Relaxed structures from a DFT study of SiH2I2 adsorbed on Si-terminated NiSi2(111)

They can include metastable forms and reference structures, such as a clean host or a free molecule. Learned potentials proposed many of the starting structures, and made any amorphous part.

A slab (H2I2Ni36Si73), relaxed in rev-vdW-DF2 with the first 54 atoms held:
113
Lattice="11.5344 0 0 -5.7672 9.9891 0 0 0 30" pbc="T T F"
Si 0 2.22 6
Si 3.845 2.22 6
Si 7.69 2.22 6
Si -1.922 5.55 6
Si 1.922 5.55 6
Si 5.767 5.55 6
Si -3.845 8.879 6
Si 0 8.879 6
Si 3.845 8.879 6
Ni 1.922 1.11 6.785
Ni 5.767 1.11 6.785
Ni 9.612 1.11 6.785
Ni 0 4.44 6.785
Ni 3.845 4.44 6.785
Ni 7.69 4.44 6.785
Ni -1.922 7.769 6.785
Ni 1.922 7.769 6.785
Ni 5.767 7.769 6.785
Si 0 0 7.57
Si 3.845 0 7.57
Si 7.69 0 7.57
Si -1.922 3.33 7.57
Si 1.922 3.33 7.57
Si 5.767 3.33 7.57
Si -3.845 6.659 7.57
Si 0 6.659 7.57
Si 3.845 6.659 7.57
Si 1.922 1.11 9.139
Si 5.767 1.11 9.139
Si 9.612 1.11 9.139
Si 0 4.44 9.139
Si 3.845 4.44 9.139
Si 7.69 4.44 9.139
Si -1.922 7.769 9.139
Si 1.922 7.769 9.139
Si 5.767 7.769 9.139
Ni 0 0 9.924
Ni 3.845 0 9.924
Ni 7.69 0 9.924
Ni -1.922 3.33 9.924
Ni 1.922 3.33 9.924
Ni 5.767 3.33 9.924
Ni -3.845 6.659 9.924
Ni 0 6.659 9.924
Ni 3.845 6.659 9.924
Si 0 2.22 10.709
Si 3.845 2.22 10.709
Si 7.69 2.22 10.709
Si -1.922 5.55 10.709
Si 1.922 5.55 10.709
Si 5.767 5.55 10.709
Si -3.845 8.879 10.709
Si 0 8.879 10.709
Si 3.845 8.879 10.709
Si -1.888 3.31 12.271
Si 1.956 3.31 12.271
Si 5.801 3.309 12.271
Si -3.81 6.64 12.272
Si 0.034 6.64 12.272
Si 3.878 6.64 12.273
Si -5.733 9.97 12.272
Si -1.889 9.971 12.272
Si 1.957 9.971 12.272
Ni 0.037 2.199 13.063
Ni 3.882 2.199 13.067
Ni 7.727 2.199 13.067
Ni -1.885 5.527 13.063
Ni 1.958 5.527 13.063
Ni 5.804 5.527 13.061
Ni -3.808 8.859 13.063
Ni 0.037 8.861 13.061
Ni 3.881 8.859 13.063
Si -1.882 7.747 13.846
Si 1.96 7.747 13.846
Si 5.806 7.746 13.848
Si 1.961 1.088 13.853
Si 5.806 1.088 13.854
Si 9.652 1.088 13.853
Si 0.039 4.416 13.854
Si 3.884 4.418 13.854
Si 7.729 4.418 13.854
Si 0.055 2.188 15.444
Si 3.899 2.189 15.447
Si 7.745 2.189 15.448
Si -1.864 5.516 15.443
Si 1.974 5.516 15.443
Si 5.823 5.516 15.44
Si -3.789 8.849 15.446
Si 3.899 8.85 15.446
Si 0.056 8.851 15.44
Ni -1.864 7.737 16.146
Ni 1.975 7.737 16.147
Ni 1.977 1.079 16.158
Ni 5.822 1.081 16.16
Ni 9.668 1.079 16.158
Ni 0.055 4.406 16.161
Ni 3.9 4.41 16.162
Ni 7.746 4.409 16.162
Ni 5.823 7.737 16.151
Si -1.867 3.297 16.889
Si 1.977 3.297 16.889
Si 5.823 3.3 16.888
Si -3.787 6.631 16.878
Si 0.055 6.63 16.887
Si 3.896 6.631 16.876
Si -5.712 9.957 16.894
Si -1.867 9.956 16.887
Si 1.976 9.957 16.888
H 5.835 6.15 19.46
I -3.688 8.594 20.164
I 3.792 8.569 20.158
Si 5.828 7.232 20.484
H 5.826 6.707 21.874

A slab (H2I2Ni36Si73), relaxed in rev-vdW-DF2 with the first 54 atoms held:
113
Lattice="11.5344 0 0 -5.7672 9.9891 0 0 0 30" pbc="T T F"
Si 0 2.22 6
Si 3.845 2.22 6
Si 7.69 2.22 6
Si -1.922 5.55 6
Si 1.922 5.55 6
Si 5.767 5.55 6
Si -3.845 8.879 6
Si 0 8.879 6
Si 3.845 8.879 6
Ni 1.922 1.11 6.785
Ni 5.767 1.11 6.785
Ni 9.612 1.11 6.785
Ni 0 4.44 6.785
Ni 3.845 4.44 6.785
Ni 7.69 4.44 6.785
Ni -1.922 7.769 6.785
Ni 1.922 7.769 6.785
Ni 5.767 7.769 6.785
Si 0 0 7.57
Si 3.845 0 7.57
Si 7.69 0 7.57
Si -1.922 3.33 7.57
Si 1.922 3.33 7.57
Si 5.767 3.33 7.57
Si -3.845 6.659 7.57
Si 0 6.659 7.57
Si 3.845 6.659 7.57
Si 1.922 1.11 9.139
Si 5.767 1.11 9.139
Si 9.612 1.11 9.139
Si 0 4.44 9.139
Si 3.845 4.44 9.139
Si 7.69 4.44 9.139
Si -1.922 7.769 9.139
Si 1.922 7.769 9.139
Si 5.767 7.769 9.139
Ni 0 0 9.924
Ni 3.845 0 9.924
Ni 7.69 0 9.924
Ni -1.922 3.33 9.924
Ni 1.922 3.33 9.924
Ni 5.767 3.33 9.924
Ni -3.845 6.659 9.924
Ni 0 6.659 9.924
Ni 3.845 6.659 9.924
Si 0 2.22 10.709
Si 3.845 2.22 10.709
Si 7.69 2.22 10.709
Si -1.922 5.55 10.709
Si 1.922 5.55 10.709
Si 5.767 5.55 10.709
Si -3.845 8.879 10.709
Si 0 8.879 10.709
Si 3.845 8.879 10.709
Si -1.888 3.31 12.271
Si 1.956 3.309 12.272
Si 5.801 3.31 12.272
Si -3.811 6.64 12.271
Si 0.033 6.639 12.272
Si 3.879 6.639 12.272
Si -5.733 9.969 12.271
Si -1.889 9.969 12.272
Si 1.957 9.969 12.272
Ni 0.036 2.198 13.067
Ni 3.881 2.198 13.064
Ni 7.728 2.199 13.062
Ni -1.886 5.528 13.066
Ni 1.957 5.527 13.061
Ni 5.805 5.529 13.063
Ni -3.809 8.857 13.063
Ni 0.036 8.857 13.063
Ni 3.883 8.858 13.063
Si 5.806 1.087 13.848
Si 3.883 4.418 13.847
Si 1.961 7.746 13.846
Si 1.961 1.086 13.853
Si 9.65 1.087 13.855
Si 0.038 4.416 13.854
Si 7.728 4.416 13.854
Si -1.885 7.747 13.853
Si 5.807 7.747 13.854
Si 0.054 2.187 15.447
Si 3.897 2.187 15.446
Si 7.746 2.188 15.44
Si -1.869 5.518 15.447
Si 1.975 5.515 15.44
Si 5.822 5.521 15.443
Si -3.791 8.847 15.444
Si 0.053 8.845 15.446
Si 3.903 8.845 15.443
Ni 3.898 4.41 16.147
Ni 1.979 7.734 16.146
Ni 1.976 1.077 16.158
Ni 5.823 1.078 16.151
Ni 9.666 1.076 16.162
Ni 0.052 4.406 16.16
Ni 7.743 4.407 16.162
Ni -1.869 7.737 16.158
Ni 5.823 7.737 16.161
Si -1.87 3.296 16.888
Si 1.977 3.299 16.888
Si 5.817 3.299 16.877
Si -3.79 6.628 16.888
Si 0.056 6.628 16.887
Si 3.897 6.626 16.887
Si -5.712 9.957 16.889
Si -1.868 9.958 16.894
Si 1.976 9.952 16.877
H 7.189 1.861 19.475
I 4.067 2.407 20.165
I 0.318 8.879 20.17
Si 6.246 1.32 20.494
H 6.697 1.581 21.886

A slab (H2I2Ni36Si73), relaxed in rev-vdW-DF2 with the first 54 atoms held:
113
Lattice="11.5344 0 0 -5.7672 9.9891 0 0 0 30" pbc="T T F"
Si 0 2.22 6
Si 3.845 2.22 6
Si 7.69 2.22 6
Si -1.922 5.55 6
Si 1.922 5.55 6
Si 5.767 5.55 6
Si -3.845 8.879 6
Si 0 8.879 6
Si 3.845 8.879 6
Ni 1.922 1.11 6.785
Ni 5.767 1.11 6.785
Ni 9.612 1.11 6.785
Ni 0 4.44 6.785
Ni 3.845 4.44 6.785
Ni 7.69 4.44 6.785
Ni -1.922 7.769 6.785
Ni 1.922 7.769 6.785
Ni 5.767 7.769 6.785
Si 0 0 7.57
Si 3.845 0 7.57
Si 7.69 0 7.57
Si -1.922 3.33 7.57
Si 1.922 3.33 7.57
Si 5.767 3.33 7.57
Si -3.845 6.659 7.57
Si 0 6.659 7.57
Si 3.845 6.659 7.57
Si 1.922 1.11 9.139
Si 5.767 1.11 9.139
Si 9.612 1.11 9.139
Si 0 4.44 9.139
Si 3.845 4.44 9.139
Si 7.69 4.44 9.139
Si -1.922 7.769 9.139
Si 1.922 7.769 9.139
Si 5.767 7.769 9.139
Ni 0 0 9.924
Ni 3.845 0 9.924
Ni 7.69 0 9.924
Ni -1.922 3.33 9.924
Ni 1.922 3.33 9.924
Ni 5.767 3.33 9.924
Ni -3.845 6.659 9.924
Ni 0 6.659 9.924
Ni 3.845 6.659 9.924
Si 0 2.22 10.709
Si 3.845 2.22 10.709
Si 7.69 2.22 10.709
Si -1.922 5.55 10.709
Si 1.922 5.55 10.709
Si 5.767 5.55 10.709
Si -3.845 8.879 10.709
Si 0 8.879 10.709
Si 3.845 8.879 10.709
Si -1.889 3.31 12.272
Si 1.957 3.31 12.272
Si 5.801 3.31 12.272
Si -3.81 6.641 12.272
Si 0.034 6.64 12.272
Si 3.878 6.641 12.272
Si -5.733 9.969 12.271
Si -1.888 9.969 12.271
Si 1.956 9.969 12.271
Ni 0.037 2.197 13.062
Ni 3.882 2.197 13.063
Ni 7.726 2.197 13.063
Ni -1.886 5.529 13.064
Ni 1.959 5.529 13.064
Ni 5.804 5.531 13.061
Ni -3.808 8.859 13.067
Ni 0.037 8.859 13.063
Ni 3.882 8.859 13.067
Si 0.039 4.417 13.848
Si 3.885 4.418 13.846
Si 7.728 4.418 13.847
Si 1.962 1.088 13.855
Si 5.806 1.086 13.854
Si 9.651 1.088 13.854
Si -1.882 7.748 13.853
Si 1.961 7.748 13.853
Si 5.806 7.748 13.854
Si 0.055 2.187 15.44
Si 3.903 2.187 15.443
Si 7.741 2.187 15.443
Si -1.868 5.52 15.446
Si 1.978 5.52 15.446
Si 5.823 5.521 15.44
Si -3.789 8.848 15.448
Si 0.055 8.848 15.444
Si 3.899 8.849 15.447
Ni 3.903 4.408 16.147
Ni 7.742 4.408 16.147
Ni 1.978 1.079 16.162
Ni 5.822 1.077 16.161
Ni 9.666 1.08 16.162
Ni 0.055 4.407 16.151
Ni -1.867 7.739 16.158
Ni 1.977 7.739 16.158
Ni 5.822 7.741 16.16
Si -1.871 3.302 16.877
Si 1.981 3.302 16.877
Si 5.822 3.301 16.887
Si -3.791 6.627 16.888
Si 0.054 6.627 16.894
Si 3.9 6.627 16.887
Si -5.712 9.96 16.888
Si -1.867 9.957 16.889
Si 1.977 9.957 16.888
H 0.063 2.823 19.475
I -1.976 5.25 20.164
I 2.078 5.268 20.169
Si 0.057 3.91 20.494
H 0.058 3.389 21.885

A slab (H2I2Ni36Si73), relaxed in rev-vdW-DF2 with the first 54 atoms held:
113
Lattice="11.5344 0 0 -5.7672 9.9891 0 0 0 30" pbc="T T F"
Si 0 2.22 6
Si 3.845 2.22 6
Si 7.69 2.22 6
Si -1.922 5.55 6
Si 1.922 5.55 6
Si 5.767 5.55 6
Si -3.845 8.879 6
Si 0 8.879 6
Si 3.845 8.879 6
Ni 1.922 1.11 6.785
Ni 5.767 1.11 6.785
Ni 9.612 1.11 6.785
Ni 0 4.44 6.785
Ni 3.845 4.44 6.785
Ni 7.69 4.44 6.785
Ni -1.922 7.769 6.785
Ni 1.922 7.769 6.785
Ni 5.767 7.769 6.785
Si 0 0 7.57
Si 3.845 0 7.57
Si 7.69 0 7.57
Si -1.922 3.33 7.57
Si 1.922 3.33 7.57
Si 5.767 3.33 7.57
Si -3.845 6.659 7.57
Si 0 6.659 7.57
Si 3.845 6.659 7.57
Si 1.922 1.11 9.139
Si 5.767 1.11 9.139
Si 9.612 1.11 9.139
Si 0 4.44 9.139
Si 3.845 4.44 9.139
Si 7.69 4.44 9.139
Si -1.922 7.769 9.139
Si 1.922 7.769 9.139
Si 5.767 7.769 9.139
Ni 0 0 9.924
Ni 3.845 0 9.924
Ni 7.69 0 9.924
Ni -1.922 3.33 9.924
Ni 1.922 3.33 9.924
Ni 5.767 3.33 9.924
Ni -3.845 6.659 9.924
Ni 0 6.659 9.924
Ni 3.845 6.659 9.924
Si 0 2.22 10.709
Si 3.845 2.22 10.709
Si 7.69 2.22 10.709
Si -1.922 5.55 10.709
Si 1.922 5.55 10.709
Si 5.767 5.55 10.709
Si -3.845 8.879 10.709
Si 0 8.879 10.709
Si 3.845 8.879 10.709
Si -1.889 3.311 12.272
Si 1.956 3.31 12.269
Si 5.801 3.311 12.272
Si -3.812 6.64 12.272
Si 0.033 6.64 12.272
Si 3.88 6.639 12.271
Si -5.732 9.969 12.271
Si -1.89 9.969 12.272
Si 1.956 9.969 12.273
Ni 0.038 2.199 13.062
Ni 3.879 2.2 13.062
Ni 7.726 2.2 13.063
Ni -1.886 5.528 13.064
Ni 1.959 5.527 13.063
Ni 5.803 5.528 13.067
Ni -3.808 8.858 13.068
Ni 0.036 8.858 13.063
Ni 3.883 8.857 13.061
Si 5.804 1.089 13.846
Si 9.652 1.087 13.846
Si 1.962 7.746 13.845
Si 1.961 1.088 13.854
Si 0.039 4.417 13.854
Si 3.883 4.417 13.854
Si 7.729 4.418 13.854
Si -1.884 7.746 13.854
Si 5.806 7.747 13.855
Si 0.058 2.188 15.441
Si 3.897 2.19 15.442
Si 7.744 2.189 15.445
Si -1.869 5.519 15.443
Si 1.979 5.515 15.441
Si 5.822 5.518 15.45
Si -3.79 8.848 15.45
Si 0.054 8.848 15.445
Si 3.903 8.845 15.44
Ni 5.818 1.081 16.146
Ni 9.67 1.078 16.146
Ni 1.979 7.735 16.146
Ni 1.977 1.079 16.162
Ni 0.055 4.408 16.161
Ni 3.899 4.408 16.162
Ni 7.745 4.407 16.161
Ni -1.867 7.737 16.161
Ni 5.823 7.737 16.163
Si -1.866 3.294 16.882
Si 1.977 3.298 16.887
Si 5.821 3.295 16.889
Si -3.789 6.627 16.891
Si 0.058 6.628 16.882
Si 3.896 6.63 16.889
Si -5.716 9.96 16.889
Si -1.866 9.96 16.889
Si 1.974 9.959 16.872
H 3.322 9.181 19.588
I 7.964 2.181 20.197
I 0.171 8.66 20.198
Si 2.346 9.744 20.562
H 2.753 9.509 21.972

A slab (H2I2Ni36Si73), relaxed in rev-vdW-DF2 with the first 54 atoms held:
113
Lattice="11.5344 0 0 -5.7672 9.9891 0 0 0 30" pbc="T T F"
Si 0 2.22 6
Si 3.845 2.22 6
Si 7.69 2.22 6
Si -1.922 5.55 6
Si 1.922 5.55 6
Si 5.767 5.55 6
Si -3.845 8.879 6
Si 0 8.879 6
Si 3.845 8.879 6
Ni 1.922 1.11 6.785
Ni 5.767 1.11 6.785
Ni 9.612 1.11 6.785
Ni 0 4.44 6.785
Ni 3.845 4.44 6.785
Ni 7.69 4.44 6.785
Ni -1.922 7.769 6.785
Ni 1.922 7.769 6.785
Ni 5.767 7.769 6.785
Si 0 0 7.57
Si 3.845 0 7.57
Si 7.69 0 7.57
Si -1.922 3.33 7.57
Si 1.922 3.33 7.57
Si 5.767 3.33 7.57
Si -3.845 6.659 7.57
Si 0 6.659 7.57
Si 3.845 6.659 7.57
Si 1.922 1.11 9.139
Si 5.767 1.11 9.139
Si 9.612 1.11 9.139
Si 0 4.44 9.139
Si 3.845 4.44 9.139
Si 7.69 4.44 9.139
Si -1.922 7.769 9.139
Si 1.922 7.769 9.139
Si 5.767 7.769 9.139
Ni 0 0 9.924
Ni 3.845 0 9.924
Ni 7.69 0 9.924
Ni -1.922 3.33 9.924
Ni 1.922 3.33 9.924
Ni 5.767 3.33 9.924
Ni -3.845 6.659 9.924
Ni 0 6.659 9.924
Ni 3.845 6.659 9.924
Si 0 2.22 10.709
Si 3.845 2.22 10.709
Si 7.69 2.22 10.709
Si -1.922 5.55 10.709
Si 1.922 5.55 10.709
Si 5.767 5.55 10.709
Si -3.845 8.879 10.709
Si 0 8.879 10.709
Si 3.845 8.879 10.709
Si -1.889 3.31 12.272
Si 1.957 3.31 12.272
Si 5.801 3.31 12.271
Si -3.811 6.64 12.271
Si 0.034 6.64 12.272
Si 3.88 6.639 12.272
Si -5.732 9.969 12.272
Si -1.888 9.97 12.271
Si 1.956 9.969 12.272
Ni 0.038 2.198 13.064
Ni 3.882 2.198 13.063
Ni 7.725 2.199 13.063
Ni -1.887 5.529 13.062
Ni 1.96 5.528 13.064
Ni 5.805 5.528 13.066
Ni -3.807 8.858 13.066
Ni 0.036 8.859 13.063
Ni 3.884 8.857 13.061
Si 9.651 1.086 13.847
Si 0.038 4.417 13.848
Si 1.962 7.747 13.846
Si 1.963 1.088 13.853
Si 5.805 1.088 13.854
Si 3.884 4.416 13.853
Si 7.73 4.416 13.855
Si -1.882 7.746 13.855
Si 5.807 7.746 13.854
Si 0.057 2.186 15.446
Si 3.901 2.188 15.444
Si 7.742 2.186 15.443
Si -1.868 5.518 15.441
Si 1.98 5.517 15.446
Si 5.823 5.516 15.447
Si -3.788 8.847 15.447
Si 3.903 8.846 15.44
Si 0.056 8.851 15.443
Ni 9.666 1.075 16.147
Ni 1.979 7.74 16.147
Ni 1.98 1.078 16.158
Ni 5.822 1.078 16.161
Ni 0.055 4.408 16.152
Ni 3.901 4.406 16.158
Ni 7.746 4.406 16.162
Ni -1.865 7.737 16.162
Ni 5.825 7.736 16.16
Si -1.866 3.294 16.878
Si 1.977 3.298 16.893
Si 5.822 3.297 16.889
Si -3.788 6.627 16.889
Si 0.06 6.629 16.878
Si 3.9 6.629 16.886
Si -5.713 9.957 16.886
Si -1.867 9.958 16.889
Si 1.98 9.956 16.887
H -1.319 5.199 19.468
I -0.219 2.23 20.165
I 1.801 5.746 20.165
Si -0.379 4.66 20.489
H -0.83 4.919 21.881
